Relaxed surfaces of TiHf2O6 (Pbcn)

Miller indices refer to the conventional cell with roughly a = 14.4 Å, b = 5.6 Å, c = 5.1 Å. A slab's termination, or an adsorbate's site, needn't be the most stable one. Unless it was free, the lattice is the bulk crystal's, which may come from another functional.

A (210) slab (24 Hf, 72 O and 12 Ti atoms), relaxed in r2SCAN+rVV10:
108
Lattice="5.0735 0 0 0 18.2196 0 0 0 27.9977" pbc="T T F"
O 5.018 16.632 7.688
O 2.611 7.732 7.835
O 0.423 1.379 7.973
O 0.986 13.897 8.034
Hf 4.106 0.033 8.238
O 2.411 10.978 8.226
Hf 1.437 9.199 8.376
O 5.004 10.823 8.545
O 3.017 2.01 8.623
O 2.46 4.971 8.848
Ti 1.09 12.297 8.773
Hf 1.281 15.758 8.87
O 2.273 17.629 8.978
Ti 3.687 3.617 9.236
O 4.832 5.308 9.332
Hf 3.468 6.914 9.448
O 0.023 8.225 9.386
O 3.135 14.873 9.356
Hf 1.4 1.32 9.713
O 2.468 9.061 10.104
Hf 3.614 10.889 10.099
O 4.864 18.2 10.073
O 2.213 12.389 10.225
O 0.16 2.996 10.265
Ti 1.233 4.869 10.407
O 4.809 12.673 10.472
O 0.454 15.4 10.643
O 1.862 6.588 10.724
O 2.734 3.519 10.81
Ti 3.821 14.394 10.874
O 0.147 10.26 11.291
O 4.367 7.097 11.494
Hf 0.879 8.398 11.465
O 2.305 0.805 11.552
O 3.006 16.06 11.686
Hf 3.933 17.86 11.864
O 2.694 10.838 12.112
Hf 1.12 12.226 12.065
O 0.612 4.623 12.202
O 2.57 13.721 12.291
Hf 4.132 3.257 12.371
O 4.895 1.412 12.495
Ti 1.353 15.519 12.527
O 5.073 14.1 12.768
O 0.595 17.161 12.844
O 3.136 5.129 12.996
O 2.335 8.12 12.979
Ti 3.777 6.823 13.226
O 2.446 2.718 13.538
O 4.915 8.583 13.527
Hf 1.473 0.933 13.663
O 0.096 11.498 13.676
Hf 3.561 10.235 13.815
O 3.058 17.845 13.755
Hf 1.513 4.611 14.183
O 2.016 15.22 14.243
O 4.977 3.348 14.322
Hf 3.6 13.913 14.335
O 0.158 6.263 14.471
O 2.628 12.128 14.46
Ti 1.297 8.023 14.772
O 2.739 6.726 15.018
O 1.938 9.717 15.002
O 0.001 0.746 15.23
O 4.478 15.905 15.154
O 0.178 13.434 15.503
Ti 3.72 17.547 15.471
Hf 0.941 11.589 15.627
O 2.503 1.125 15.707
O 4.461 10.223 15.796
Hf 3.953 2.62 15.933
O 2.38 4.008 15.886
Hf 1.14 15.206 16.134
O 2.068 17.006 16.312
O 2.769 14.041 16.445
Hf 4.195 6.448 16.533
O 0.706 7.749 16.504
O 4.926 4.586 16.707
Ti 1.252 0.452 17.123
O 2.339 11.327 17.188
O 3.212 8.259 17.274
O 4.62 17.666 17.355
O 0.265 2.173 17.526
Ti 3.841 9.977 17.591
O 4.914 11.851 17.733
O 2.86 2.457 17.772
Hf 1.459 3.957 17.899
O 2.605 5.785 17.894
O 0.21 14.866 17.925
Hf 3.674 13.526 18.285
O 5.051 6.622 18.612
Hf 1.605 7.932 18.55
O 1.938 18.192 18.641
O 0.241 9.538 18.665
Ti 1.386 11.23 18.762
O 2.801 15.437 19.02
Hf 3.792 17.308 19.127
Ti 3.983 2.549 19.224
O 2.613 9.875 19.15
O 2.057 12.836 19.375
O 0.07 4.023 19.453
Hf 3.636 5.647 19.622
O 2.663 3.868 19.771
Hf 0.968 14.813 19.76
O 4.088 0.949 19.964
O 4.651 13.467 20.025
O 2.462 7.114 20.163
O 0.055 16.433 20.31

A (210) slab (40 Hf, 120 O and 20 Ti atoms), relaxed in r2SCAN+rVV10:
180
Lattice="5.0735 0 0 0 18.2196 0 0 0 36.7958" pbc="T T F"
O 0.526 1.196 7.737
O 5.029 16.523 7.659
O 2.638 7.767 7.916
O 1.04 13.867 8.042
Hf 4.148 18.171 8.111
O 2.458 10.987 8.316
Hf 1.463 9.221 8.466
O 3.146 2.041 8.597
O 5.044 10.848 8.609
Ti 1.143 12.301 8.845
O 2.513 5.023 8.877
Hf 1.308 15.718 8.872
O 2.319 17.572 8.867
Ti 3.777 3.669 9.249
O 4.863 5.402 9.409
O 3.166 14.863 9.384
Hf 1.452 1.291 9.477
Hf 3.487 6.966 9.545
O 0.044 8.271 9.485
O 0.423 3.051 9.867
O 4.883 18.208 9.962
O 2.505 9.082 10.195
Hf 3.663 10.906 10.178
O 2.275 12.429 10.297
Ti 1.28 4.87 10.391
O 4.858 12.694 10.533
O 0.474 15.388 10.647
O 1.884 6.594 10.812
O 2.921 3.601 10.857
Ti 3.846 14.392 10.902
O 2.297 0.804 11.398
O 0.224 10.307 11.363
O 4.387 7.142 11.601
Hf 0.916 8.419 11.563
O 3.027 16.094 11.702
Hf 3.949 17.879 11.741
Hf 1.154 12.241 12.139
O 0.609 4.48 12.178
O 2.772 10.91 12.191
O 4.848 1.506 12.348
O 2.582 13.788 12.36
Hf 4.028 3.326 12.553
Ti 1.379 15.526 12.567
O 0.607 17.21 12.709
O 0.024 14.138 12.816
O 2.362 8.231 13.056
O 3.115 5.213 13.173
Ti 3.806 6.929 13.337
Hf 1.454 0.925 13.368
O 2.342 2.728 13.603
O 4.929 8.691 13.627
O 3.139 18.015 13.735
O 0.145 11.566 13.765
Hf 3.591 10.307 13.909
Hf 1.431 4.623 14.201
O 0.341 6.35 14.301
O 2.016 15.343 14.302
Hf 3.625 14.017 14.379
O 4.894 3.373 14.459
O 2.665 12.214 14.522
Ti 1.302 8.101 14.895
O 0.423 0.521 15.094
O 1.964 9.808 15.1
O 4.536 15.94 15.099
O 2.879 7.019 15.165
Ti 3.871 17.643 15.421
O 0.155 13.522 15.639
Hf 1.045 11.718 15.727
O 4.507 10.4 15.925
O 2.949 1.213 16.042
O 2.358 4.249 15.969
Hf 3.952 2.971 16.218
Hf 1.113 15.4 16.25
O 2.71 14.106 16.426
O 2.363 17.05 16.486
O 0.554 7.819 16.568
O 4.907 4.822 16.803
Ti 1.325 0.641 16.894
Hf 3.966 6.611 16.866
O 0.598 2.332 17.196
O 4.886 17.604 17.207
O 2.316 11.409 17.339
O 3.071 8.499 17.488
Ti 3.791 10.205 17.622
Hf 1.442 4.278 17.985
O 2.333 6.087 18.002
O 4.866 11.966 18.014
O 0.191 14.882 17.992
Hf 3.637 13.624 18.141
O 3.091 3.059 18.165
O 1.982 0.315 18.63
Hf 1.437 7.969 18.655
O 4.883 6.711 18.804
O 0.208 9.627 18.782
O 2.74 15.507 18.794
Hf 3.632 17.315 18.811
Ti 1.282 11.389 19.173
O 2.003 13.094 19.307
O 2.758 10.184 19.457
O 4.476 1.041 19.6
O 0.188 3.99 19.589
Ti 3.749 2.733 19.902
Hf 1.108 14.982 19.93
O 0.166 16.771 19.993
O 4.519 13.774 20.228
O 2.711 4.543 20.31
O 2.363 7.487 20.37
Hf 3.961 6.193 20.545
Hf 1.121 0.403 20.578
O 2.124 2.16 20.753
O 2.715 17.344 20.827
O 0.567 11.193 20.871
Hf 4.029 9.875 21.069
O 4.919 8.071 21.156
Ti 1.202 3.95 21.375
O 2.195 14.574 21.631
O 4.651 2.853 21.702
O 0.537 5.653 21.697
O 3.11 11.785 21.696
Ti 3.771 13.492 21.901
O 0.18 0.001 22.337
O 2.408 9.379 22.274
Hf 1.449 7.576 22.417
O 3.057 6.25 22.494
O 4.733 15.244 22.495
Hf 3.642 16.97 22.594
Hf 1.483 11.287 22.887
O 4.928 10.027 23.031
O 1.934 3.578 23.061
O 2.731 0.645 23.192
O 0.145 12.902 23.169
Hf 3.62 2.448 23.427
Ti 1.268 14.664 23.459
O 1.959 16.38 23.623
O 2.711 13.362 23.74
O 5.049 7.455 23.98
O 4.467 4.384 24.087
Hf 1.046 0.047 24.243
Ti 3.695 6.067 24.229
O 0.225 1.868 24.447
O 2.491 7.805 24.436
O 2.301 10.683 24.605
O 4.464 17.113 24.617
Hf 3.92 9.352 24.657
Hf 1.125 3.714 25.055
O 2.046 5.499 25.094
Hf 4.157 13.174 25.233
O 0.687 14.452 25.194
O 2.777 2.569 25.398
O 4.85 11.286 25.433
Ti 1.227 7.201 25.894
O 2.152 17.992 25.939
O 3.19 15 25.984
O 4.6 6.205 26.149
O 0.216 8.9 26.263
Ti 3.793 16.723 26.405
O 2.799 9.164 26.499
Hf 1.41 10.687 26.618
O 2.569 12.511 26.601
O 0.19 3.385 26.834
O 4.65 0.322 26.928
Hf 3.621 2.082 27.319
O 5.029 13.322 27.31
Hf 1.587 14.628 27.251
O 1.908 6.73 27.411
O 0.211 16.191 27.386
Ti 1.296 17.924 27.547
O 2.755 4.022 27.929
Hf 3.765 5.875 27.924
O 2.56 16.571 27.919
Ti 3.931 9.292 27.951
O 1.928 1.332 28.199
O 0.03 10.745 28.186
Hf 3.611 12.372 28.33
O 2.615 10.606 28.48
Hf 0.926 3.422 28.685
O 4.034 7.726 28.754
O 2.436 13.826 28.879
O 4.548 2.177 29.059
O 0.045 5.071 29.137

A (010) slab (16 Hf, 48 O and 8 Ti atoms), relaxed in r2SCAN+rVV10:
72
Lattice="5.0735 0 0 0 14.4577 0 0 0 25.0365" pbc="T T F"
O 0.001 3.568 7.593
O 2.693 6.183 7.56
O 4.917 8.275 7.56
O 2.536 10.89 7.593
O 2.663 1.073 7.672
O 4.947 13.384 7.672
Ti 1.268 7.229 8.157
Hf 1.302 2.371 8.502
Hf 1.235 12.087 8.502
Ti 3.805 0 8.626
Hf 3.94 4.921 8.578
Hf 3.67 9.537 8.578
O 0.495 5.991 9.228
O 2.042 8.467 9.228
O 2.443 3.771 9.292
O 0.093 10.687 9.292
O 0.014 1.165 9.458
O 2.523 13.293 9.458
O 2.584 1.228 10.265
O 5.009 3.69 10.252
O 2.601 10.768 10.252
O 5.026 13.23 10.265
O 3.085 5.988 10.362
O 4.525 8.47 10.362
Ti 1.268 0 10.88
Hf 1.446 4.879 10.95
Hf 1.091 9.579 10.95
Hf 3.96 2.325 11.342
Hf 3.65 12.132 11.342
Ti 3.805 7.229 11.528
O 0.488 1.204 12.035
O 2.39 3.486 12.045
O 0.256 6.124 12.032
O 2.28 8.334 12.032
O 0.146 10.972 12.045
O 2.049 13.254 12.035
O 3.024 1.204 13.001
O 4.927 3.486 12.991
O 2.793 6.124 13.004
O 4.817 8.334 13.004
O 2.683 10.972 12.991
O 4.586 13.254 13.001
Ti 1.268 7.229 13.508
Hf 1.423 2.325 13.695
Hf 1.114 12.132 13.695
Hf 3.982 4.879 14.086
Hf 3.628 9.579 14.086
Ti 3.805 0 14.156
O 0.549 5.988 14.674
O 1.988 8.47 14.674
O 0.047 1.228 14.771
O 2.473 3.69 14.784
O 0.064 10.768 14.784
O 2.489 13.23 14.771
O 2.551 1.165 15.579
O 5.059 13.293 15.579
O 4.98 3.771 15.744
O 2.63 10.687 15.744
O 3.031 5.991 15.808
O 4.579 8.467 15.808
Ti 1.268 0 16.41
Hf 3.838 2.371 16.534
Hf 1.403 4.921 16.458
Hf 1.133 9.537 16.458
Hf 3.772 12.087 16.534
Ti 3.805 7.229 16.88
O 0.126 1.073 17.365
O 2.537 3.568 17.444
O 5.073 10.89 17.444
O 2.411 13.384 17.365
O 0.156 6.183 17.477
O 2.381 8.275 17.477

A (021) slab (40 Hf, 120 O and 20 Ti atoms), relaxed in r2SCAN+rVV10:
180
Lattice="11.5626 0 0 0 14.4577 0 0 0 26.6173" pbc="T T F"
O 1.008 1.668 7.17
O 6.789 5.561 7.17
O 9.551 0.631 7.63
O 3.863 0.773 7.573
O 9.645 6.456 7.573
O 3.769 6.598 7.63
O 9.494 10.778 7.644
O 3.713 10.909 7.644
O 6.699 10.316 7.689
O 0.918 11.371 7.689
Hf 10.897 2.122 8.116
Hf 5.116 5.107 8.116
O 3.808 3.628 8.264
O 9.589 3.6 8.264
O 6.738 1.231 8.384
Hf 2.519 2.107 8.366
Hf 8.3 5.122 8.366
O 0.957 5.998 8.384
Hf 4.995 9.645 8.358
Hf 10.777 12.041 8.358
Ti 5.193 0.151 8.568
Ti 10.974 7.078 8.568
Ti 8.297 0.103 8.803
Ti 2.516 7.125 8.803
Hf 8.252 9.778 8.777
Hf 2.471 11.909 8.777
O 0.889 8.41 8.963
O 6.671 13.277 8.963
O 0.884 3.321 9.071
O 6.665 3.908 9.071
O 6.599 8.297 9.18
O 0.818 13.389 9.18
O 9.773 8.418 9.479
O 3.626 8.514 9.482
O 9.408 13.173 9.482
O 3.992 13.268 9.479
O 10.996 1.321 9.973
O 5.215 5.908 9.973
O 4.96 1.101 10.138
O 10.741 6.128 10.138
O 4.987 10.617 10.111
O 10.768 11.069 10.111
O 2.267 1.075 10.154
O 8.451 1.258 10.241
O 2.669 5.971 10.241
O 8.048 6.154 10.154
Hf 6.666 2.362 10.276
Hf 0.885 4.867 10.276
O 2.165 10.707 10.321
O 7.946 10.98 10.321
Ti 0.724 0.025 10.59
Ti 6.505 7.203 10.59
Hf 0.449 9.524 10.591
Hf 6.231 12.163 10.591
Ti 9.529 7.296 11.163
Ti 3.747 14.391 11.163
Hf 9.872 2.295 11.436
O 8.187 3.46 11.391
O 2.406 3.769 11.391
Hf 4.09 4.934 11.436
Hf 3.703 9.478 11.386
Hf 9.484 12.209 11.386
O 5.367 3.393 11.596
O 11.148 3.836 11.596
O 7.91 8.202 11.643
O 1.955 8.439 11.641
O 7.737 13.247 11.641
O 2.129 13.484 11.643
O 5.247 8.197 11.73
O 11.028 13.489 11.73
O 10.773 8.494 11.91
O 4.992 13.193 11.91
O 6.611 1.223 12.331
O 0.829 6.006 12.331
O 0.386 1.251 12.391
O 6.167 5.978 12.391
O 3.715 1.247 12.497
O 9.496 5.982 12.497
O 0.439 10.751 12.498
O 6.22 10.936 12.498
Hf 2.038 2.401 12.846
Hf 7.819 4.828 12.846
O 9.227 10.749 12.823
O 3.446 10.937 12.823
O 9.312 1.163 12.973
O 3.53 6.066 12.973
Ti 7.702 0.003 13.111
Ti 1.921 7.226 13.111
Hf 7.57 9.574 13.141
Hf 1.788 12.113 13.141
Hf 5.322 2.345 13.477
Hf 11.103 4.884 13.477
Ti 5.189 7.231 13.507
Ti 10.97 14.455 13.507
O 3.58 8.392 13.644
O 9.361 13.294 13.644
O 3.664 3.52 13.795
O 9.445 3.708 13.795
Hf 10.854 9.63 13.771
Hf 5.073 12.057 13.771
O 0.89 3.522 14.12
O 6.671 3.707 14.12
O 9.177 8.475 14.12
O 3.395 13.211 14.12
O 0.943 8.479 14.226
O 6.724 13.207 14.226
O 6.281 8.452 14.286
O 0.5 13.235 14.286
O 2.118 1.265 14.707
O 7.9 5.964 14.707
O 7.645 0.968 14.887
O 1.864 6.26 14.887
O 4.981 0.974 14.974
O 10.936 1.21 14.976
O 5.155 6.019 14.976
O 10.762 6.255 14.974
O 7.525 10.622 15.021
O 1.743 11.065 15.021
Hf 9.189 2.249 15.232
Hf 3.408 4.98 15.232
Hf 3.02 9.523 15.182
O 4.705 10.689 15.226
O 10.486 10.998 15.226
Hf 8.801 12.163 15.182
Ti 3.363 0.067 15.454
Ti 9.144 7.162 15.454
Hf 0.88 2.295 16.027
Hf 6.661 4.934 16.027
Ti 0.605 7.254 16.027
Ti 6.386 14.432 16.027
O 10.727 3.478 16.296
O 4.945 3.751 16.296
Hf 6.225 9.591 16.342
Hf 0.444 12.096 16.342
O 4.441 8.486 16.376
O 10.222 13.2 16.376
O 7.905 3.389 16.506
O 2.124 3.84 16.506
O 7.932 8.33 16.48
O 10.625 8.304 16.463
O 2.15 13.356 16.48
O 4.844 13.383 16.463
O 1.895 8.549 16.644
O 7.677 13.137 16.644
O 3.118 1.189 17.138
O 9.265 1.285 17.136
O 3.484 5.944 17.136
O 8.9 6.04 17.138
O 6.293 1.068 17.437
O 0.511 6.16 17.437
O 0.445 10.55 17.546
O 6.227 11.136 17.546
O 0.44 1.181 17.654
O 6.221 6.048 17.654
Hf 4.639 2.549 17.841
Hf 10.421 4.68 17.841
Ti 4.595 7.332 17.814
Ti 10.376 14.354 17.814
Ti 7.698 7.38 18.05
Ti 1.917 14.307 18.05
O 6.153 8.46 18.233
O 0.372 13.227 18.233
Hf 7.896 2.416 18.259
Hf 2.115 4.813 18.259
Hf 10.373 9.335 18.251
Hf 4.592 12.351 18.251
O 3.302 10.829 18.353
O 9.084 10.857 18.353
Hf 1.994 9.351 18.501
Hf 7.775 12.336 18.501
O 6.193 3.087 18.928
O 0.411 4.142 18.928
O 3.398 3.549 18.973
O 9.179 3.68 18.973
O 3.341 7.859 18.987
O 9.028 8.002 19.045
O 3.247 13.685 19.045
O 9.122 13.827 18.987
O 0.321 8.897 19.447
O 6.103 12.79 19.447

A (310) slab (24 Hf, 72 O and 12 Ti atoms), relaxed in r2SCAN+rVV10:
108
Lattice="5.0735 0 0 0 22.0367 0 0 0 24.8346" pbc="T T F"
O 1.872 5.974 7.48
O 0.664 16.992 7.48
O 0.082 2.298 7.685
O 2.455 13.317 7.685
O 4.958 10.186 7.799
O 2.652 21.204 7.799
Hf 3.424 5.026 8.126
O 4.359 7.126 8.125
Hf 4.187 16.044 8.126
O 3.251 18.144 8.125
O 2.687 3.154 8.187
O 4.924 14.173 8.187
Hf 3.675 1.185 8.329
Hf 3.935 12.204 8.329
O 2.64 10.591 8.359
O 4.97 21.609 8.359
Ti 3.76 8.911 8.452
Ti 3.85 19.93 8.452
O 2 8.386 9.09
O 0.536 19.404 9.09
O 0.089 4.695 9.198
Hf 1.003 6.627 9.171
O 2.448 15.713 9.198
Hf 1.534 17.645 9.171
Hf 1.006 2.878 9.362
Ti 1.162 10.238 9.419
Hf 1.531 13.896 9.362
Ti 1.375 21.256 9.419
O 1.945 0.968 9.468
O 0.592 11.987 9.468
O 2.66 5.48 9.899
O 4.95 16.498 9.899
O 4.458 1.758 10.106
O 4.592 9.126 10.055
O 3.152 12.777 10.106
O 3.018 20.144 10.055
O 0.187 6.581 11.137
O 2.35 17.599 11.137
O 2.217 2.988 11.232
O 1.894 10.241 11.192
O 0.319 14.006 11.232
O 0.643 21.259 11.192
Hf 3.639 5.44 11.709
Hf 3.971 16.458 11.709
Ti 3.759 1.965 11.893
O 2.757 7.43 11.898
Hf 3.58 9.263 11.882
Ti 3.851 12.983 11.893
O 4.854 18.448 11.898
Hf 4.03 20.282 11.882
O 3.12 0.199 11.987
O 4.739 3.756 11.964
O 4.49 11.217 11.987
O 2.871 14.774 11.964
O 1.953 5.103 12.847
O 0.584 16.121 12.847
O 0.335 1.546 12.871
Ti 1.314 3.337 12.941
O 0.22 8.89 12.936
O 2.202 12.564 12.871
Ti 1.223 14.355 12.941
O 2.317 19.908 12.936
Hf 1.043 7.057 12.952
Hf 1.494 18.075 12.952
Hf 1.102 10.88 13.126
Hf 1.434 21.899 13.126
O 2.856 2.314 13.603
O 4.43 6.079 13.643
O 4.754 13.332 13.603
O 3.18 17.098 13.643
O 2.724 9.739 13.698
O 4.887 20.758 13.698
O 0.615 3.543 14.729
O 1.921 14.562 14.729
O 2.055 7.194 14.78
O 0.481 18.213 14.78
O 0.124 10.84 14.935
O 2.413 21.859 14.935
O 3.129 4.333 15.367
Ti 3.699 6.082 15.415
O 4.482 15.352 15.367
Ti 3.911 17.1 15.415
Hf 4.068 2.424 15.472
Hf 3.543 13.442 15.472
O 4.985 0.607 15.637
O 2.626 11.625 15.637
O 4.537 7.934 15.744
Hf 3.54 9.693 15.664
O 3.073 18.952 15.744
Hf 4.07 20.712 15.664
Ti 1.224 7.409 16.382
Ti 1.313 18.427 16.382
Hf 1.399 4.116 16.506
O 0.104 5.729 16.476
Hf 1.138 15.135 16.506
O 2.433 16.748 16.476
O 2.387 2.147 16.648
O 0.15 13.166 16.648
Hf 1.65 0.276 16.708
O 1.823 9.194 16.71
Hf 0.887 11.294 16.708
O 0.714 20.212 16.71
O 2.421 6.134 17.036
O 0.115 17.153 17.036
O 4.992 3.003 17.149
O 2.618 14.021 17.149
O 4.409 10.346 17.354
O 3.201 21.365 17.354

A (001) slab (24 Hf, 72 O and 12 Ti atoms), relaxed in r2SCAN+rVV10:
108
Lattice="5.5437 0 0 0 14.4577 0 0 0 29.7801" pbc="T T F"
O 5.524 3.394 7.589
O 2.752 3.835 7.589
O 2.476 8.093 7.779
O 5.248 13.593 7.779
O 5.197 8.589 7.862
O 2.426 13.098 7.862
Hf 3.961 2.56 8.441
Hf 1.189 4.669 8.441
Ti 3.988 7.514 8.625
Ti 1.216 14.173 8.625
Hf 1.291 9.373 8.74
Hf 4.063 12.313 8.74
O 2.375 1.261 9.023
O 5.147 5.968 9.023
O 5.33 10.786 9.478
O 2.558 10.9 9.478
O 5.367 1.225 9.663
O 2.595 6.004 9.663
O 3.504 3.398 10.162
O 0.732 3.831 10.162
O 3.626 8.303 10.255
O 0.855 13.383 10.255
O 0.882 8.456 10.394
O 3.654 13.23 10.394
Hf 1.738 2.211 10.828
Hf 4.51 5.018 10.828
Ti 4.799 0.162 11.118
Ti 2.027 7.067 11.118
Hf 4.752 9.71 11.199
Hf 1.98 11.977 11.199
O 3.452 1.229 11.786
O 0.68 6 11.786
O 0.652 1.078 12.119
O 3.424 6.15 12.119
O 0.814 10.666 12.148
O 3.585 11.021 12.148
O 2.169 3.385 12.551
O 4.941 3.844 12.551
O 2.297 8.243 12.704
O 5.069 13.444 12.704
O 5.026 8.536 12.892
O 2.254 13.151 12.892
Hf 3.847 2.42 13.465
Hf 1.075 4.809 13.465
Ti 3.812 7.358 13.647
Ti 1.04 14.329 13.647
Hf 1.236 9.506 13.867
Hf 4.008 12.181 13.867
O 2.211 1.182 14.332
O 4.983 6.047 14.332
O 5.061 1.157 14.615
O 2.29 6.072 14.615
O 5.147 10.716 14.691
O 2.375 10.971 14.691
O 3.169 3.487 15.089
O 0.397 3.742 15.089
O 3.254 8.386 15.166
O 0.482 13.301 15.166
O 0.561 8.411 15.448
O 3.333 13.276 15.448
Hf 1.535 2.277 15.913
Hf 4.307 4.952 15.913
Ti 4.504 0.129 16.133
Ti 1.732 7.1 16.133
Hf 4.469 9.649 16.315
Hf 1.697 12.038 16.315
O 3.289 1.307 16.888
O 0.518 5.922 16.888
O 0.475 1.014 17.076
O 3.247 6.215 17.076
O 0.603 10.614 17.229
O 3.375 11.073 17.229
O 1.958 3.437 17.632
O 4.73 3.792 17.632
O 2.12 8.307 17.661
O 4.892 13.379 17.661
O 4.863 8.458 17.994
O 2.091 13.229 17.994
Hf 3.563 2.481 18.581
Hf 0.792 4.748 18.581
Ti 3.517 7.39 18.662
Ti 0.745 14.296 18.662
Hf 1.034 9.44 18.952
Hf 3.805 12.247 18.952
O 1.89 1.227 19.386
O 4.662 6.001 19.386
O 4.689 1.075 19.525
O 1.917 6.154 19.525
O 4.812 10.627 19.618
O 2.04 11.06 19.618
O 2.949 8.454 20.117
O 0.177 13.233 20.117
O 2.986 3.557 20.302
O 0.214 3.672 20.302
O 0.397 8.49 20.757
O 3.169 13.196 20.757
Hf 1.481 2.144 21.04
Hf 4.253 5.084 21.04
Ti 4.327 0.285 21.155
Ti 1.555 6.944 21.155
Hf 4.354 9.789 21.339
Hf 1.583 11.898 21.339
O 3.118 1.36 21.918
O 0.346 5.869 21.918
O 0.295 0.864 22.001
O 3.067 6.364 22.001
O 2.792 10.623 22.191
O 0.02 11.064 22.191

A (210) slab (24 Hf, 72 O and 12 Ti atoms), relaxed in r2SCAN+rVV10:
108
Lattice="5.0735 0 0 0 18.2196 0 0 0 28.8729" pbc="T T F"
O 0.355 8.106 7.505
O 0.043 5.125 7.67
Hf 4.084 6.811 7.995
O 2.997 8.84 8.219
O 2.163 11.792 8.241
Hf 3.697 10.677 8.602
O 2.211 6.411 8.728
O 2.722 3.618 8.838
Ti 1.351 4.784 8.899
O 4.664 12.598 9.023
O 0.404 15.322 9.009
Hf 1.328 8.343 9.241
O 0.38 10.1 9.541
Ti 4.085 14.305 9.542
O 3.016 16.046 9.705
O 4.748 7.014 9.834
O 2.617 1.016 9.884
Hf 1.281 11.965 10.058
Hf 3.923 17.813 10.212
O 5.008 1.409 10.41
O 0.379 4.233 10.36
O 2.887 10.639 10.424
O 2.384 13.691 10.371
Hf 3.719 3.032 10.488
Ti 1.418 15.469 10.626
O 0.699 17.191 10.916
O 2.201 7.885 11.114
O 2.919 5.099 11.205
O 4.889 14.311 11.185
Ti 3.724 6.76 11.514
Hf 1.447 0.881 11.619
O 2.272 2.678 11.864
O 0.279 11.545 11.894
O 4.713 8.569 12.048
O 3.143 17.845 12.01
Hf 3.753 10.316 12.256
Hf 1.257 4.467 12.365
O 0.229 6.202 12.478
O 2.024 15.211 12.482
O 4.757 3.201 12.578
O 2.779 12.177 12.754
Hf 3.629 13.989 12.807
Ti 1.253 8.014 12.9
O 1.978 9.701 13.185
O 0.346 0.467 13.337
O 2.826 6.875 13.298
O 4.535 15.911 13.501
Ti 3.833 17.583 13.815
Hf 1.134 11.643 13.877
O 0.227 13.45 13.952
O 2.274 4.159 14.121
O 2.845 1.179 14.183
O 4.535 10.486 14.211
Hf 3.893 2.922 14.374
Hf 1.181 15.298 14.499
O 0.538 7.733 14.662
O 2.228 17.04 14.69
O 2.799 14.061 14.751
O 4.847 4.77 14.921
Hf 3.94 6.577 14.996
Ti 1.24 0.636 15.058
O 0.538 2.308 15.372
O 4.727 17.752 15.536
O 2.247 11.344 15.575
O 3.096 8.519 15.688
Ti 3.821 10.206 15.973
Hf 1.444 4.23 16.066
O 2.295 6.042 16.119
O 0.316 15.018 16.295
O 3.049 3.009 16.391
O 4.844 12.018 16.395
Hf 3.817 13.753 16.508
Hf 1.32 7.903 16.617
O 0.36 9.65 16.825
O 1.93 0.374 16.863
O 4.794 6.675 16.979
O 2.801 15.541 17.009
Hf 3.626 17.339 17.254
Ti 1.35 11.459 17.359
O 0.184 3.909 17.688
O 2.154 13.121 17.668
O 2.872 10.335 17.759
O 4.374 1.028 17.957
Ti 3.656 2.751 18.247
O 2.186 7.58 18.449
Hf 1.354 15.187 18.385
O 2.69 4.529 18.502
O 4.694 13.987 18.513
O 0.065 16.811 18.463
Hf 1.151 0.406 18.661
Hf 3.792 6.254 18.815
O 0.325 11.205 19.039
O 2.456 17.204 18.989
O 2.057 2.174 19.168
Ti 0.989 3.914 19.331
O 4.694 8.12 19.332
Hf 3.745 9.876 19.632
O 0.41 5.622 19.85
O 4.67 2.898 19.864
Ti 3.723 13.435 19.974
O 2.351 14.602 20.035
O 2.863 11.809 20.145
Hf 1.376 7.543 20.271
O 2.91 6.428 20.632
O 2.077 9.379 20.654
Hf 0.989 11.409 20.878
O 5.031 13.095 21.203
O 4.719 10.114 21.368
